Relaxed structures from a DFT study of an O vacancy near the interface of amorphous ZrO2 on amorphous Al2O3

They can include metastable forms and reference structures, such as a clean host or a free molecule. Learned potentials proposed many of the starting structures, and made any amorphous part.

A reaction's end (Al52HO157Zr40, charge +1), relaxed in HSE06:
250
Lattice="11 0 0 0 11 0 0 0 23.5601" pbc="T T T"
Al 3.283 7.122 0.079
O 0.695 4.497 0.154
Zr 0.015 6.541 0.167
Zr 4.611 2.228 0.426
Zr 1.096 9.452 0.382
O 9.596 3.071 0.518
O 7.098 7.239 0.496
O 2.285 0.139 0.585
O 3.731 5.401 0.558
Zr 8.108 1.79 0.803
Zr 8.037 8.877 1.046
Zr 4.464 9.97 1.039
O 10.083 8.262 1.061
O 1.641 7.551 1.274
O 4.361 7.751 1.43
O 8.546 10.936 1.431
O 7.413 4.98 1.587
O 0.843 1.933 1.678
O 6.297 9.774 1.733
Zr 5.331 5.763 1.896
O 4.347 1.052 1.996
O 4.985 3.653 2.016
O 10.205 5.835 2.115
Zr 10.991 3.796 2.163
O 0.741 9.804 2.381
O 6.963 1.63 2.618
O 3.31 9.85 2.694
Zr 2.063 0.573 2.758
O 1.587 4.309 3.102
Zr 10.649 8.051 3.064
O 8.496 8.934 3.11
Zr 2.973 7.91 3.235
Zr 8.291 5.345 3.366
O 3.928 6.122 3.377
O 6.668 6.693 3.387
Zr 7.427 10.768 3.352
Zr 5.159 2.384 3.601
O 9.471 3.58 3.561
O 1.259 7.067 3.905
O 3.269 1.593 4.105
O 6.965 3.967 4.235
O 8.989 0.688 4.287
O 9.395 6.955 4.397
O 0.965 0.72 4.468
O 6.12 9.629 4.49
Zr 2.663 4.976 4.601
O 4.415 3.913 4.718
Zr 7.476 7.951 4.892
Zr 8.332 2.513 5.031
O 10.937 8.962 4.959
O 3.488 8.403 5.126
O 6.41 1.568 5.229
Zr 10.405 10.816 5.539
O 1.817 3.402 5.667
O 8.567 9.545 5.721
O 7.507 6.033 5.775
Zr 2.313 1.411 5.953
Zr 5.848 4.756 6.004
Zr 10.911 7.156 6.072
Zr 4.786 9.483 6.126
O 1.61 5.929 6.156
O 4.127 0.436 6.292
O 10.029 1.968 6.281
O 10.21 5.18 6.296
O 4.18 5.932 6.446
O 7.723 3.513 6.708
O 6.5 8.371 6.686
O 1.275 10.883 6.79
O 4.881 3.312 7.235
Zr 0.739 4.143 7.212
Zr 5.75 1.468 7.402
O 1.127 8.112 7.445
Zr 8.513 5.265 7.546
O 7.794 0.86 7.629
Zr 2.903 6.91 7.625
Zr 7.819 9.776 7.567
O 9.925 10.494 7.616
O 9.469 7.272 7.696
O 1.562 2.346 7.926
O 5.814 10.416 7.922
O 6.436 5.327 8.022
O 3.783 8.755 7.962
Zr 9.587 1.64 8.254
O 10.017 3.75 8.432
O 1.555 5.489 8.54
Zr 0.748 9.885 8.457
O 3.965 1.037 8.87
Zr 5.128 4.247 9.075
O 6.163 2.418 9.235
H 6.144 7.851 9.288
O 4.064 6.106 9.426
O 0.032 0.762 9.533
O 8.321 9.208 9.452
Zr 4.291 10.13 9.474
O 8.611 5.599 9.583
Zr 2.25 1.819 9.781
O 3.225 3.674 9.798
O 2.2 10.436 9.808
Zr 9.514 7.437 9.898
O 5.8 8.351 10.038
O 8.977 2.171 10.143
O 0.074 8.74 10.065
O 2.276 7.417 10.416
Zr 2.082 5.313 10.467
O 0.838 3.692 10.632
Zr 9.601 4.066 10.638
O 5.858 10.893 10.679
Zr 5.658 1.893 11.126
O 5.652 4.062 11.092
O 10.694 6.054 11.081
Zr 4.281 7.281 11.114
Zr 7.382 9.671 11.231
O 3.745 1.595 11.443
O 3.748 9.166 11.388
Zr 10.238 0.905 11.473
O 8.476 7.865 11.575
Zr 1.556 9.016 11.606
O 1.325 1.449 11.753
O 8.274 0.318 11.93
O 8.267 4.447 12.126
Al 6.558 5.026 12.239
O 3.275 5.881 12.2
O 10.218 2.762 12.283
O 10.958 10.133 12.302
Al 0.924 3.187 12.38
Al 2.775 1.226 12.913
O 6.497 2.032 12.939
Al 10.82 6.282 12.867
O 1.159 7.482 13.02
Al 7.58 7.292 13.082
O 6.95 9.059 13.122
O 0.771 4.807 13.191
O 2.129 10.459 13.378
Al 8.125 1.325 13.545
O 2.243 2.884 13.556
O 9.166 6.297 13.673
O 4.251 0.632 13.836
O 9.841 0.763 13.841
Al 2.757 6.567 13.817
O 6.629 4.64 14
Al 8.41 4.548 14.108
O 3.585 8.173 14.069
Al 0.328 10.684 14.079
Al 5.643 1.49 14.428
Al 3.594 10.002 14.427
O 8.646 2.82 14.455
O 4.402 5.871 14.635
O 7.049 0.407 14.707
Al 6.861 9.627 14.824
Al 1.548 4.063 14.859
O 6.79 7.348 14.896
O 0.857 1.187 15.087
Al 10.225 2.124 15.094
Al 4.918 7.534 15.171
Al 5.426 4.617 15.272
O 1.97 5.81 15.262
O 5.178 9.475 15.406
O 10.815 9.633 15.394
O 5.24 2.828 15.522
O 10.837 3.833 15.464
O 8.238 9.159 15.825
O 3.032 10.744 15.946
O 8.421 5.21 15.953
Al 8.207 7.295 16.089
Al 2.188 1.303 16.235
O 2.392 3.159 16.18
O 9.98 7.072 16.386
O 9.612 1.21 16.488
Al 9.309 10.41 16.544
Al 10.228 5.177 16.603
Al 0.049 8.451 16.688
O 4.332 7.364 16.834
O 5.84 4.871 17.042
Al 2.233 6.226 17.007
Al 4.332 10.297 17.17
O 5.251 0.756 17.333
Al 5.483 2.427 17.298
O 1.615 7.901 17.345
O 7.23 2.839 17.518
Al 7.631 4.644 17.492
O 0.694 5.479 17.543
Al 8.484 1.644 17.741
O 7.351 7.145 17.671
O 10.345 9.697 17.812
O 8.009 10.961 17.81
O 2.451 1.514 17.942
Al 2.517 3.358 17.974
Al 5.612 7.625 17.991
O 9.552 4.351 18.094
O 3.172 5.161 18.074
O 5.547 9.358 18.181
O 2.972 10.052 18.4
O 4.385 3.151 18.575
Al 4.885 4.971 18.62
Al 2.118 8.641 18.883
Al 6.907 10.201 18.91
O 1.138 3.526 19.141
Al 0.117 5.029 19.223
O 7.584 5.092 19.238
O 9.088 2.04 19.318
O 5.296 6.577 19.348
Al 10.671 10.363 19.425
Al 2.653 0.484 19.453
Al 7.991 6.922 19.454
O 9.722 6.807 19.667
O 7.656 8.809 19.706
O 0.831 0.614 19.761
Al 8.778 3.814 19.767
O 0.652 8.961 19.837
O 1.105 6.21 20.178
O 3.019 7.903 20.178
O 6.666 0.399 20.271
Al 0.969 2.293 20.397
O 5.306 4.423 20.443
O 2.723 1.986 20.467
Al 3.944 3.204 20.582
Al 10.989 7.523 20.604
O 9.418 10.775 20.57
Al 8.223 1.264 20.712
O 10.221 4.203 20.737
O 3.716 10.614 20.765
Al 2.669 6.292 21.017
O 7.795 3.022 21.051
Al 5.686 6.065 21.168
O 7.241 6.93 21.177
Al 5.24 0.264 21.443
O 2.956 4.511 21.362
Al 7.22 8.667 21.41
Al 3.936 8.862 21.389
O 5.029 2.213 21.605
O 5.637 9.347 21.697
Al 6.34 3.448 21.841
O 4.296 6.94 21.941
O 0.423 2.395 22.109
O 0.038 8.033 22.311
Al 9.492 10.617 22.317
O 8.427 0.999 22.493
Al 10.315 3.837 22.552
O 6.347 5.053 22.589
O 8.369 9.282 22.6
O 1.929 6.335 22.676
O 9.39 5.482 22.953
Al 2.466 4.536 23.127
O 3.094 8.917 23.058
O 0.02 10.929 23.087
O 5.056 0.337 23.225
Al 1.24 1.529 23.504
O 6.547 2.686 23.512
O 2.739 2.766 23.459
Al 7.715 5.688 23.505
